Relaxed structures from a DFT study of a Si vacancy near the interface of SiO2 on Si(110)

They can include metastable forms and reference structures, such as a clean host or a free molecule. Learned potentials proposed many of the starting structures, and made any amorphous part.

A periodic cell (H6O73Si151), relaxed in r2SCAN:
230
Lattice="10.8886 0 0 0 11.5491 0 -0.1241 0.8352 31.0585" pbc="T T T"
Si 1.522 4.166 0.532
Si 1.505 0.388 0.635
Si 7.972 6.165 0.649
Si 7.939 2.233 0.652
Si 2.862 6.119 0.684
Si 1.447 7.975 0.681
Si 2.733 9.948 0.739
Si 2.906 2.273 0.784
Si 6.681 4.21 0.838
Si 8.071 10.002 0.827
Si 6.638 0.29 0.884
Si 6.68 8.116 0.874
Si 0.043 4.195 2.436
Si 0.021 0.381 2.529
Si 9.518 2.285 2.452
Si 9.544 6.133 2.457
Si 0.029 8.053 2.578
Si 9.552 9.989 2.641
Si 5.381 4.207 2.749
Si 4.061 6.13 2.7
Si 3.978 9.999 2.746
Si 5.363 0.339 2.827
Si 4.05 2.281 2.806
Si 5.363 8.091 2.792
Si 8.194 6.124 4.445
Si 8.191 2.302 4.462
Si 1.304 4.199 4.472
Si 6.823 4.209 4.542
Si 1.227 0.412 4.594
Si 6.851 0.367 4.637
Si 2.666 6.121 4.569
Si 6.828 8.05 4.601
Si 1.353 8.08 4.563
Si 8.189 9.978 4.579
Si 2.655 2.275 4.654
Si 2.661 10.048 4.676
Si 10.836 4.206 6.399
Si 9.531 6.161 6.397
Si 4.108 2.249 6.522
Si 9.288 2.459 6.549
Si 5.47 4.176 6.456
Si 4.068 6.091 6.467
Si 5.424 8.031 6.497
Si -0.006 8.069 6.473
Si 9.504 9.985 6.523
Si 10.708 0.459 6.552
Si 4.16 10.037 6.554
Si 5.632 0.433 6.659
Si 7.018 4.005 8.192
Si 1.298 4.098 8.336
Si 8.15 6.058 8.302
Si 1.311 0.291 8.383
Si 2.704 2.2 8.404
Si 2.698 6.014 8.379
Si 1.371 7.971 8.385
Si 6.763 7.977 8.414
Si 2.709 9.918 8.412
Si 8.157 9.887 8.448
Si 7.088 0.436 8.682
Si 9.175 1.873 10.092
Si 10.661 3.901 10.145
Si 5.572 3.996 10.173
Si 4.128 5.935 10.241
Si 9.488 5.951 10.233
Si 4.093 2.151 10.302
Si 0.007 7.85 10.308
Si 5.41 7.911 10.334
Si 9.536 9.76 10.332
Si 4.063 9.854 10.338
Si 10.818 11.726 10.293
Si 5.447 11.766 10.362
Si 1.229 3.989 12.095
Si 2.689 5.892 12.137
Si 2.674 2.127 12.192
Si 8.104 2.075 12.185
Si 6.789 4.033 12.188
Si 8.137 5.971 12.168
Si 1.367 7.865 12.225
Si 8.149 9.808 12.239
Si 1.312 11.749 12.214
Si 6.772 7.9 12.262
Si 2.684 9.823 12.255
Si 6.752 11.712 12.299
Si 4.043 2.11 14.107
Si 9.513 2.107 14.07
Si -0.042 4.04 14.081
Si 5.401 4.029 14.108
Si 4.043 5.958 14.084
Si 9.489 5.98 14.087
Si -0.009 7.882 14.163
Si 5.378 7.898 14.178
Si 4.004 9.817 14.221
Si 9.503 9.802 14.16
Si -0.028 11.736 14.154
Si 5.375 11.734 14.181
Si 1.435 4.036 15.926
Si 8.19 2.128 16.004
Si 6.768 4.024 16.026
Si 2.703 5.987 16.003
Si 8.059 5.982 15.955
Si 8.059 9.825 16.034
Si 2.751 2.1 16.052
Si 1.288 7.889 16.145
Si 1.313 11.778 16.097
Si 6.765 11.779 16.066
Si 6.675 7.91 16.166
Si 2.65 9.822 16.179
Si 0.151 4.135 17.831
Si 9.481 5.883 17.783
Si 9.612 2.273 17.91
Si 4.017 5.922 17.947
Si 9.393 9.906 17.94
Si 4.101 2.122 17.995
Si 5.441 4.048 17.992
Si 10.661 7.906 17.988
Si 5.44 11.737 18.009
Si -0.07 11.764 18.023
Si 5.268 7.879 18.151
Si 3.967 9.915 18.171
O 8.574 2.71 19.122
O 8.56 5.466 19.095
H 3.195 2.135 19.184
O 0.979 4.282 19.269
O 3.069 5.89 19.293
O 8.52 10.055 19.339
O 6.408 11.673 19.342
O 6.352 4.072 19.378
O 0.827 11.551 19.392
O 6.081 7.619 19.582
O 3.096 10.229 19.555
Si 7.939 4.092 19.694
Si 1.877 5.279 20.187
Si 0.252 7.871 20.274
Si 7.424 10.811 20.253
Si 1.73 10.613 20.358
O 1.006 6.513 20.765
O 1.015 9.22 20.771
H 9.81 7.886 20.912
Si 6.101 8.143 21.108
O 6.656 9.663 21.093
O 8.292 4.103 21.246
O 8.092 11.852 21.296
O 2.475 4.472 21.44
O 1.898 11.421 21.743
O 4.619 8.186 21.775
O 6.974 7.17 22.084
O 3.072 2.069 22.348
O 4.934 3.949 22.335
Si 3.34 3.658 22.507
Si 8.723 4.585 22.707
Si 7.696 0.813 22.782
O 6.609 2 22.767
O 9.186 6.144 22.79
Si 2.061 0.956 22.936
O 9.956 3.699 23.23
Si 8.098 7.253 23.27
O 0.69 1.665 23.432
Si 6.075 3.4 23.363
Si 4.444 8.32 23.382
O 8.415 8.851 23.42
O 9.023 1.252 23.568
O 7.356 4.37 23.572
O 7.002 11.146 23.556
O 3.211 9.282 23.736
Si 10.195 2.279 23.973
O 2.928 4.026 24.04
O 4.111 6.856 24.003
O 5.822 8.902 24.022
H 0.389 9.533 23.959
Si 7.228 9.694 24.184
O 2.67 11.755 24.237
O 0.806 9.898 24.741
O 5.339 3.265 24.81
O 7.82 6.845 24.831
Si 2.389 10.239 24.754
Si 3.894 3.794 25.333
Si 3.603 6.701 25.539
O 10.106 2.539 25.577
O 2.007 6.974 25.638
O 7.607 9.915 25.74
O 10.277 7.17 25.913
O 9.058 4.895 26.126
O 3.998 5.229 26.084
Si 8.806 6.493 26.076
H 6.705 0.711 26.236
O 3.271 2.683 26.31
O 2.877 10.04 26.285
O 4.37 7.848 26.372
Si 9.463 3.458 26.75
Si 0.798 7.085 26.704
Si 6.79 10.897 26.758
O 5.325 10.284 26.944
Si 4.083 9.288 27.059
O 8.133 2.825 27.437
O 8.127 7.071 27.423
O 1.379 1.345 27.602
Si 2.658 2.314 27.747
O 0.873 5.806 27.672
O 1.012 8.343 27.686
O 10.492 3.615 27.994
O 7.488 10.904 28.216
O 9.867 12.069 28.365
O 2.189 3.678 28.493
O 9.689 9.466 28.52
Si 0.803 4.508 28.6
O 3.863 8.935 28.626
O 3.746 1.532 28.661
O 7.405 4.998 28.734
Si 7.463 3.398 28.798
Si 7.42 6.599 28.79
Si 0.543 12.163 28.772
O 5.937 2.891 28.886
O 5.906 7.179 28.868
Si 0.366 9.221 28.858
O 1.12 10.656 28.933
Si 8.931 10.848 28.893
Si 4.767 8.042 29.637
Si 4.807 2.118 29.73
O 8.314 2.958 30.119
O 8.287 7.064 30.093
O 0.666 1.375 30.201
O 0.564 4.911 30.152
O 0.484 8.564 30.33
O 3.769 7.053 30.446
O 8.83 10.943 30.499
O 5.52 0.964 30.61
O 5.527 9.053 30.642
O 4.006 3.113 30.723
H 5.628 5.106 30.742
H 3.572 10.785 30.674

A periodic cell (H6O73Si151, charge +1, net moment 1 μB), relaxed in r2SCAN:
230
Lattice="10.8886 0 0 0 11.5491 0 -0.1241 0.8352 31.0585" pbc="T T T"
Si 1.529 4.102 0.523
Si 1.509 0.326 0.607
Si 7.934 2.168 0.634
Si 7.967 6.096 0.633
Si 2.874 6.051 0.673
Si 1.451 7.906 0.665
Si 2.733 9.88 0.704
Si 6.639 0.217 0.841
Si 2.914 2.207 0.765
Si 6.682 4.143 0.844
Si 8.081 9.933 0.801
Si 6.687 8.048 0.853
Si 0.039 4.121 2.429
Si 9.534 6.05 2.441
Si 0.02 0.304 2.493
Si 9.515 2.208 2.452
Si 0.019 7.961 2.553
Si 9.559 9.91 2.616
Si 4.08 6.047 2.694
Si 3.994 9.906 2.699
Si 5.36 0.264 2.775
Si 4.06 2.216 2.789
Si 5.41 4.127 2.779
Si 5.381 8.007 2.775
Si 8.202 6.049 4.443
Si 1.286 0.307 4.512
Si 8.194 2.202 4.494
Si 1.306 4.131 4.459
Si 1.324 7.97 4.538
Si 8.193 9.902 4.546
Si 6.835 0.275 4.588
Si 2.652 2.213 4.625
Si 6.85 4.129 4.59
Si 2.686 6.039 4.566
Si 6.838 7.976 4.587
Si 2.644 9.914 4.598
Si 9.549 2.244 6.445
Si -0.014 4.155 6.427
Si 9.508 6.07 6.411
Si 5.468 0.291 6.501
Si 10.842 0.281 6.487
Si 4.075 2.196 6.499
Si 5.495 4.08 6.505
Si 4.095 6.03 6.476
Si -0.017 7.978 6.467
Si 5.442 7.965 6.483
Si 4.079 9.907 6.479
Si 9.506 9.9 6.485
Si 1.354 4.13 8.347
Si 1.359 0.268 8.371
Si 2.709 2.199 8.402
Si 6.841 4.108 8.427
Si 2.724 6.042 8.38
Si 8.162 6.031 8.35
Si 1.354 7.97 8.383
Si 6.76 7.96 8.418
Si 2.72 9.886 8.402
Si 8.148 9.881 8.401
Si 6.768 0.23 8.455
Si 9.42 2.212 10.139
Si 10.813 0.281 10.236
Si 10.823 4.112 10.225
Si 4.053 2.182 10.324
Si 5.449 4.08 10.318
Si 4.077 6.035 10.295
Si 9.504 6.062 10.277
Si -0.005 7.967 10.311
Si 4.041 9.873 10.346
Si 9.506 9.88 10.309
Si 5.399 11.797 10.34
Si 5.424 7.959 10.352
Si 8.108 2.185 12.12
Si 2.662 2.188 12.219
Si 1.3 4.108 12.179
Si 6.776 4.123 12.247
Si 2.692 6.022 12.205
Si 8.139 6.047 12.198
Si 8.15 9.885 12.233
Si 1.285 11.829 12.2
Si 6.774 11.795 12.234
Si 1.329 7.959 12.252
Si 6.778 7.975 12.278
Si 2.661 9.893 12.254
Si 9.505 2.185 14.043
Si 4.047 2.174 14.121
Si -0.044 4.114 14.107
Si 4.059 6.054 14.125
Si 9.483 6.051 14.12
Si -0.043 11.808 14.144
Si 5.399 11.815 14.144
Si 5.39 4.103 14.154
Si -0.03 7.96 14.189
Si 5.387 7.988 14.195
Si 4.006 9.905 14.21
Si 9.489 9.878 14.165
Si 1.438 4.097 15.945
Si 8.188 2.194 15.987
Si 8.046 6.046 15.978
Si 2.696 6.056 16.023
Si 8.06 9.895 16.044
Si 6.767 11.847 16.049
Si 2.751 2.157 16.064
Si 6.762 4.085 16.059
Si 1.301 11.845 16.093
Si 1.284 7.959 16.157
Si 6.677 7.984 16.182
Si 2.648 9.894 16.169
Si 0.149 4.189 17.847
Si 9.476 5.937 17.8
Si 9.611 2.324 17.903
Si 4.099 2.173 18.012
Si 5.433 4.102 18.022
Si 4.008 5.977 17.967
Si 10.662 7.954 18.004
Si 9.397 9.951 17.952
Si 5.443 11.792 17.999
Si 10.814 11.814 18.031
Si 5.261 7.933 18.158
Si 3.971 9.973 18.158
O 8.545 2.758 19.087
O 8.559 5.512 19.11
H 3.187 2.173 19.195
O 0.975 4.332 19.281
O 3.062 5.942 19.309
O 8.514 10.078 19.341
O 6.419 11.705 19.32
O 6.344 4.132 19.403
O 0.839 11.606 19.385
O 3.108 10.29 19.537
O 6.071 7.663 19.583
Si 7.935 4.134 19.702
Si 1.875 5.322 20.208
Si 0.257 7.918 20.295
Si 7.418 10.841 20.252
Si 1.744 10.662 20.351
O 1.039 9.265 20.744
O 1.003 6.554 20.784
H 9.816 7.947 20.931
Si 6.089 8.178 21.115
O 6.64 9.7 21.092
O 8.313 4.107 21.246
O 8.085 11.883 21.289
O 2.477 4.5 21.446
O 1.934 11.464 21.727
O 4.605 8.216 21.777
O 6.962 7.197 22.083
O 4.939 3.983 22.34
O 3.092 2.095 22.361
Si 3.345 3.684 22.513
Si 8.732 4.6 22.71
Si 7.697 0.837 22.78
O 6.603 2.018 22.762
O 9.18 6.165 22.776
Si 2.076 0.977 22.938
O 9.97 3.729 23.243
Si 8.09 7.267 23.266
O 0.705 1.693 23.418
Si 6.077 3.418 23.362
Si 4.429 8.337 23.386
O 8.4 8.863 23.43
O 9.027 1.286 23.55
O 7.363 4.383 23.569
O 7.013 11.169 23.562
O 3.18 9.27 23.759
Si 10.209 2.295 23.961
O 2.929 4.051 24.046
O 4.119 6.86 23.996
O 5.803 8.932 24.02
Si 7.216 9.713 24.184
O 2.678 11.771 24.242
H 0.346 9.216 24.63
O 0.769 10.077 24.623
O 5.343 3.275 24.809
O 7.829 6.842 24.83
Si 2.37 10.261 24.753
Si 3.896 3.797 25.332
Si 3.612 6.696 25.53
O 10.125 2.531 25.57
O 2.008 6.961 25.629
O 7.585 9.918 25.746
O 10.293 7.164 25.91
O 9.079 4.885 26.127
O 4.002 5.229 26.092
Si 8.814 6.479 26.067
H 6.685 0.711 26.275
O 3.269 2.679 26.3
O 2.858 10.019 26.285
O 4.372 7.843 26.367
Si 9.471 3.438 26.739
Si 0.812 7.033 26.71
Si 6.77 10.889 26.774
O 5.304 10.28 26.972
Si 4.068 9.275 27.059
O 8.136 2.802 27.417
O 8.139 7.042 27.422
O 1.383 1.299 27.58
Si 2.66 2.274 27.726
O 0.886 5.75 27.664
O 1.023 8.296 27.685
O 10.486 3.576 27.999
O 7.484 10.867 28.228
O 9.871 12.024 28.349
O 2.188 3.62 28.506
O 9.693 9.419 28.503
O 3.751 1.481 28.63
Si 0.805 4.456 28.599
O 3.85 8.895 28.625
O 7.393 4.959 28.732
Si 0.547 12.118 28.748
Si 7.466 3.36 28.781
Si 7.422 6.559 28.777
O 5.944 2.843 28.873
O 5.91 7.143 28.861
Si 0.368 9.175 28.851
O 1.12 10.61 28.932
Si 8.937 10.802 28.877
Si 4.76 7.996 29.621
Si 4.814 2.054 29.698
O 8.317 2.917 30.107
O 8.294 7.007 30.087
O 0.674 1.332 30.179
O 0.566 4.867 30.151
O 0.485 8.504 30.319
O 3.771 6.994 30.432
O 8.854 10.887 30.489
O 5.532 0.89 30.565
O 5.513 8.999 30.644
H 3.561 10.721 30.63
O 4.018 3.034 30.715
H 5.59 5.035 30.78

A periodic cell (H6O73Si151, charge +3, net moment 1 μB), relaxed in r2SCAN:
230
Lattice="10.8886 0 0 0 11.5491 0 -0.1241 0.8352 31.0585" pbc="T T T"
Si 1.517 4.096 0.507
Si 1.503 0.323 0.579
Si 7.947 2.154 0.617
Si 7.979 6.085 0.617
Si 1.439 7.904 0.647
Si 2.929 2.198 0.746
Si 2.883 6.037 0.661
Si 2.743 9.866 0.679
Si 6.624 0.214 0.829
Si 6.674 4.142 0.833
Si 6.682 8.052 0.838
Si 8.097 9.931 0.781
Si 9.508 2.204 2.439
Si 0.041 4.112 2.418
Si 9.524 6.052 2.441
Si 0.032 0.295 2.475
Si 0.02 7.952 2.544
Si 9.55 9.914 2.609
Si 4.073 6.049 2.687
Si 3.99 9.893 2.678
Si 5.358 0.245 2.765
Si 4.054 2.216 2.778
Si 5.42 4.114 2.774
Si 5.396 7.993 2.767
Si 8.194 6.047 4.445
Si 1.302 0.287 4.487
Si 8.185 2.193 4.462
Si 1.296 4.13 4.453
Si 1.315 7.968 4.529
Si 8.189 9.894 4.545
Si 6.823 0.273 4.581
Si 2.651 2.202 4.611
Si 6.845 4.13 4.6
Si 2.674 6.032 4.554
Si 6.823 7.976 4.598
Si 2.653 9.9 4.577
Si 10.859 0.265 6.432
Si 9.519 2.201 6.449
Si 10.851 4.131 6.396
Si 9.497 6.059 6.413
Si 5.449 0.288 6.49
Si 4.069 2.204 6.491
Si 5.461 4.104 6.499
Si 4.066 6.033 6.468
Si 5.416 7.968 6.494
Si 10.859 7.967 6.458
Si 4.058 9.915 6.479
Si 9.506 9.898 6.479
Si 1.324 4.099 8.322
Si 8.126 6.069 8.338
Si 1.332 0.294 8.357
Si 6.806 0.287 8.442
Si 2.713 2.197 8.404
Si 8.156 2.215 8.378
Si 2.693 6.042 8.389
Si 1.334 7.971 8.381
Si 6.751 7.983 8.419
Si 2.7 9.889 8.415
Si 8.132 9.889 8.389
Si 6.8 4.137 8.451
Si 4.048 2.199 10.334
Si 5.396 4.127 10.331
Si -0.004 4.193 10.254
Si 4.036 6.053 10.316
Si 9.449 6.055 10.275
Si -0.001 7.966 10.319
Si 4.045 9.9 10.343
Si 9.473 9.896 10.314
Si 0.027 11.739 10.294
Si 5.404 11.821 10.327
Si 5.407 7.97 10.352
Si 2.679 2.192 12.24
Si 1.293 4.095 12.218
Si 6.775 4.16 12.227
Si 2.669 6.042 12.22
Si 8.139 6.072 12.226
Si 6.776 11.792 12.226
Si 8.044 2.199 12.338
Si 1.313 7.972 12.273
Si 6.761 7.99 12.282
Si 2.68 9.888 12.263
Si 8.154 9.884 12.257
Si 1.304 11.837 12.252
Si 4.055 2.18 14.14
Si 9.558 2.193 14.101
Si 4.062 6.059 14.131
Si 9.488 6.069 14.144
Si -0.033 4.14 14.152
Si 5.402 4.098 14.174
Si -0.026 7.975 14.217
Si 5.392 7.988 14.207
Si 4.011 9.906 14.23
Si 9.485 9.884 14.194
Si -0.027 11.794 14.193
Si 5.401 11.821 14.17
Si 8.182 2.196 16.024
Si 1.457 4.104 15.976
Si 2.714 6.058 16.041
Si 8.053 6.057 15.999
Si 2.764 2.159 16.092
Si 6.772 4.098 16.077
Si 8.063 9.895 16.07
Si 1.319 11.844 16.131
Si 6.772 11.847 16.067
Si 1.297 7.964 16.179
Si 6.677 7.987 16.201
Si 2.665 9.897 16.195
Si 9.488 5.945 17.821
Si 9.631 2.325 17.936
Si 0.162 4.195 17.874
Si 4.113 2.175 18.038
Si 4.015 5.985 17.992
Si 10.681 7.954 18.03
Si 9.408 9.947 17.976
Si 5.454 11.793 18.025
Si 5.439 4.108 18.05
Si -0.063 11.81 18.065
Si 5.271 7.935 18.185
Si 3.985 9.971 18.186
O 8.546 2.763 19.092
O 8.564 5.516 19.118
H 3.191 2.175 19.212
O 0.983 4.333 19.302
O 3.052 5.955 19.314
O 6.45 11.707 19.321
O 6.356 4.138 19.419
O 8.527 10.068 19.358
O 0.848 11.598 19.409
O 3.114 10.287 19.549
O 6.092 7.663 19.593
Si 7.947 4.14 19.726
Si 1.884 5.323 20.235
Si 0.265 7.916 20.333
Si 7.434 10.84 20.273
Si 1.758 10.659 20.382
O 1.005 6.549 20.809
O 1.052 9.26 20.769
H 9.815 7.95 20.945
Si 6.101 8.177 21.131
O 6.642 9.703 21.097
O 8.345 4.109 21.258
O 8.106 11.884 21.296
O 2.506 4.498 21.452
O 1.959 11.465 21.745
O 4.612 8.211 21.777
O 6.979 7.196 22.085
O 4.966 3.987 22.348
O 3.123 2.095 22.366
Si 3.375 3.683 22.524
Si 8.759 4.605 22.727
Si 7.72 0.841 22.791
O 6.63 2.023 22.765
O 9.2 6.172 22.784
Si 2.106 0.984 22.954
O 9.999 3.735 23.254
Si 8.103 7.269 23.273
O 0.735 1.701 23.424
Si 6.103 3.421 23.371
Si 4.436 8.336 23.388
O 8.411 8.864 23.438
O 9.055 1.288 23.55
O 7.388 4.386 23.579
O 7.032 11.174 23.569
O 3.184 9.266 23.758
Si 10.236 2.296 23.963
O 4.134 6.859 23.999
O 5.811 8.937 24.015
O 2.952 4.052 24.052
Si 7.225 9.716 24.19
O 2.704 11.773 24.255
H 0.352 9.23 24.568
O 0.775 10.09 24.614
Si 2.376 10.262 24.75
O 5.367 3.277 24.819
O 7.833 6.84 24.832
Si 3.92 3.8 25.337
Si 3.627 6.693 25.531
O 10.147 2.525 25.574
O 2.023 6.956 25.628
O 7.58 9.917 25.756
O 10.301 7.152 25.905
O 9.082 4.877 26.127
O 4.02 5.23 26.102
Si 8.823 6.472 26.06
H 6.678 0.716 26.276
O 3.289 2.68 26.304
O 2.851 10.011 26.287
O 4.384 7.843 26.372
Si 9.481 3.432 26.73
Si 0.821 7.024 26.698
Si 6.762 10.893 26.773
O 5.297 10.287 26.986
Si 4.066 9.275 27.053
O 8.144 2.796 27.409
O 8.15 7.035 27.42
O 1.394 1.288 27.565
Si 2.666 2.268 27.715
O 0.9 5.745 27.663
O 1.02 8.286 27.681
O 10.487 3.568 28
O 7.477 10.874 28.232
O 9.875 12.019 28.326
O 2.189 3.603 28.515
O 9.685 9.413 28.513
O 3.748 1.469 28.631
Si 0.81 4.446 28.585
O 3.843 8.889 28.624
Si 0.551 12.108 28.723
Si 7.475 3.354 28.766
O 7.398 4.953 28.751
Si 7.427 6.553 28.764
Si 0.363 9.166 28.837
O 5.957 2.83 28.874
O 5.917 7.135 28.864
O 1.116 10.6 28.937
Si 8.936 10.806 28.858
Si 4.758 7.988 29.602
Si 4.819 2.044 29.682
O 8.327 2.912 30.101
O 0.563 4.855 30.144
O 8.298 7.01 30.083
O 0.672 1.322 30.162
O 0.482 8.486 30.311
O 3.773 6.986 30.428
O 8.862 10.913 30.478
O 5.524 0.875 30.561
O 5.504 8.985 30.644
H 3.57 10.722 30.605
O 4.037 3.03 30.713
H 5.579 5.017 30.772

A periodic cell (H6O73Si151, charge +4), relaxed in r2SCAN:
230
Lattice="10.8886 0 0 0 11.5491 0 -0.1241 0.8352 31.0585" pbc="T T T"
Si 1.51 4.094 0.5
Si 1.498 0.324 0.569
Si 7.953 2.149 0.609
Si 7.984 6.081 0.611
Si 1.433 7.906 0.639
Si 2.935 2.196 0.739
Si 2.886 6.032 0.653
Si 2.748 9.863 0.67
Si 6.617 0.214 0.824
Si 6.667 4.144 0.826
Si 6.676 8.057 0.833
Si 8.104 9.931 0.772
Si 9.506 2.205 2.435
Si 0.043 4.108 2.413
Si 9.522 6.054 2.439
Si 0.037 0.291 2.471
Si 0.023 7.949 2.542
Si 9.548 9.916 2.606
Si 4.069 6.052 2.682
Si 3.985 9.894 2.673
Si 5.36 0.241 2.764
Si 4.05 2.218 2.775
Si 5.423 4.11 2.771
Si 5.4 7.99 2.766
Si 1.294 4.132 4.449
Si 8.196 6.045 4.443
Si 1.302 0.287 4.484
Si 8.187 2.191 4.458
Si 1.313 7.97 4.527
Si 8.19 9.891 4.543
Si 6.823 0.275 4.579
Si 2.653 2.199 4.611
Si 6.843 4.131 4.599
Si 2.675 6.03 4.552
Si 6.823 7.976 4.599
Si 2.655 9.897 4.577
Si 10.86 0.262 6.429
Si 9.523 2.202 6.44
Si 10.854 4.13 6.394
Si 9.497 6.06 6.412
Si 5.449 0.287 6.489
Si 4.069 2.205 6.491
Si 5.46 4.103 6.497
Si 4.065 6.034 6.467
Si 5.416 7.967 6.493
Si 10.861 7.965 6.458
Si 4.06 9.915 6.479
Si 9.507 9.898 6.477
Si 1.324 4.099 8.322
Si 8.127 6.068 8.337
Si 1.333 0.292 8.354
Si 6.808 0.286 8.44
Si 2.713 2.196 8.404
Si 8.155 2.214 8.363
Si 6.801 4.136 8.448
Si 2.694 6.041 8.388
Si 1.333 7.97 8.382
Si 6.75 7.981 8.419
Si 2.701 9.887 8.414
Si 8.131 9.886 8.387
Si 4.048 2.198 10.333
Si 5.397 4.125 10.33
Si -0.005 4.191 10.254
Si 4.037 6.051 10.315
Si 9.448 6.053 10.274
Si -0.002 7.964 10.319
Si 4.045 9.898 10.344
Si 9.467 9.891 10.315
Si 0.028 11.728 10.292
Si 5.405 11.819 10.327
Si 5.407 7.968 10.353
Si 2.68 2.19 12.241
Si 1.294 4.094 12.216
Si 6.773 4.159 12.229
Si 2.67 6.04 12.22
Si 8.139 6.07 12.225
Si 6.772 11.789 12.23
Si 1.314 7.97 12.272
Si 6.76 7.988 12.284
Si 2.68 9.886 12.264
Si 8.152 9.881 12.261
Si 1.304 11.837 12.253
Si 8.035 2.198 12.357
Si 4.052 2.181 14.144
Si 9.558 2.191 14.107
Si -0.032 4.137 14.15
Si 4.06 6.057 14.131
Si 9.487 6.067 14.141
Si 5.401 4.096 14.177
Si -0.023 7.97 14.216
Si 5.393 7.984 14.21
Si 4.008 9.903 14.233
Si 9.486 9.88 14.197
Si -0.027 11.792 14.194
Si 5.398 11.816 14.176
Si 8.182 2.19 16.029
Si 1.45 4.11 15.977
Si 8.055 6.047 15.996
Si 2.717 6.058 16.041
Si 2.764 2.158 16.098
Si 6.765 4.093 16.083
Si 8.068 9.886 16.073
Si 1.316 11.845 16.132
Si 6.769 11.843 16.071
Si 1.292 7.966 16.185
Si 6.677 7.983 16.204
Si 2.666 9.896 16.198
Si 9.481 5.949 17.825
Si 9.623 2.324 17.943
Si 0.164 4.191 17.883
Si 4.102 2.172 18.049
Si 4.007 5.986 17.999
Si 10.684 7.949 18.038
Si 9.404 9.948 17.985
Si 5.461 11.792 18.032
Si 5.44 4.105 18.062
Si -0.057 11.807 18.07
Si 5.282 7.934 18.19
Si 3.978 9.97 18.193
O 8.537 2.763 19.093
O 8.56 5.513 19.116
H 3.181 2.157 19.223
O 0.983 4.338 19.306
O 3.043 5.964 19.314
O 6.453 11.705 19.324
O 6.354 4.14 19.429
O 8.525 10.068 19.363
O 0.853 11.599 19.411
O 6.097 7.665 19.595
O 3.112 10.283 19.554
Si 7.946 4.14 19.737
Si 1.883 5.327 20.246
Si 0.26 7.92 20.349
Si 7.436 10.84 20.284
Si 1.759 10.661 20.393
O 0.997 6.55 20.815
O 1.049 9.264 20.773
H 9.806 7.956 20.948
Si 6.099 8.177 21.138
O 6.639 9.703 21.099
O 8.358 4.111 21.262
O 8.111 11.887 21.298
O 2.513 4.502 21.454
O 1.965 11.471 21.747
O 4.608 8.209 21.774
O 6.981 7.195 22.086
O 4.972 3.993 22.348
O 3.13 2.099 22.365
Si 3.383 3.687 22.529
Si 8.767 4.61 22.734
Si 7.725 0.846 22.795
O 6.635 2.029 22.762
O 9.203 6.178 22.785
Si 2.114 0.99 22.959
O 10.008 3.742 23.259
Si 8.104 7.272 23.276
O 0.743 1.707 23.423
Si 6.108 3.424 23.373
Si 4.431 8.339 23.388
O 8.408 8.867 23.439
O 9.062 1.293 23.548
O 7.394 4.389 23.58
O 7.037 11.179 23.569
O 3.178 9.267 23.755
Si 10.244 2.299 23.963
O 4.136 6.86 23.998
O 5.807 8.944 24.007
O 2.958 4.056 24.055
Si 7.222 9.719 24.19
O 2.711 11.776 24.257
H 0.339 9.248 24.581
O 0.771 10.104 24.607
Si 2.373 10.266 24.747
O 5.373 3.278 24.819
O 7.832 6.841 24.833
Si 3.928 3.804 25.339
Si 3.632 6.694 25.532
O 10.153 2.524 25.575
O 2.027 6.954 25.629
O 7.571 9.918 25.758
O 10.304 7.151 25.9
O 9.085 4.878 26.127
O 4.029 5.233 26.105
Si 8.826 6.472 26.057
H 6.675 0.722 26.275
O 3.294 2.684 26.306
O 2.844 10.01 26.285
O 4.388 7.847 26.37
Si 9.483 3.431 26.726
Si 0.823 7.022 26.694
Si 6.754 10.898 26.771
Si 4.063 9.279 27.048
O 5.288 10.297 26.992
O 8.143 2.797 27.405
O 8.155 7.035 27.419
O 1.397 1.285 27.56
Si 2.667 2.267 27.712
O 0.899 5.744 27.662
O 1.018 8.284 27.679
O 10.485 3.564 28.001
O 7.471 10.878 28.232
O 9.875 12.019 28.316
O 2.187 3.598 28.52
O 9.68 9.413 28.515
O 3.747 1.468 28.631
Si 0.809 4.443 28.579
O 3.839 8.89 28.621
Si 0.55 12.105 28.713
Si 7.478 3.355 28.76
O 7.402 4.955 28.761
Si 7.428 6.555 28.758
Si 0.36 9.164 28.831
Si 8.933 10.809 28.848
O 5.961 2.829 28.876
O 5.917 7.134 28.861
O 1.113 10.598 28.939
Si 4.755 7.987 29.591
Si 4.821 2.042 29.675
O 8.33 2.914 30.099
O 0.558 4.851 30.142
O 8.294 7.02 30.081
O 0.668 1.318 30.157
O 0.48 8.482 30.307
O 3.772 6.985 30.423
O 8.862 10.925 30.472
O 5.522 0.87 30.558
O 5.5 8.978 30.643
H 3.574 10.727 30.595
O 4.045 3.03 30.713
H 5.574 5.012 30.765
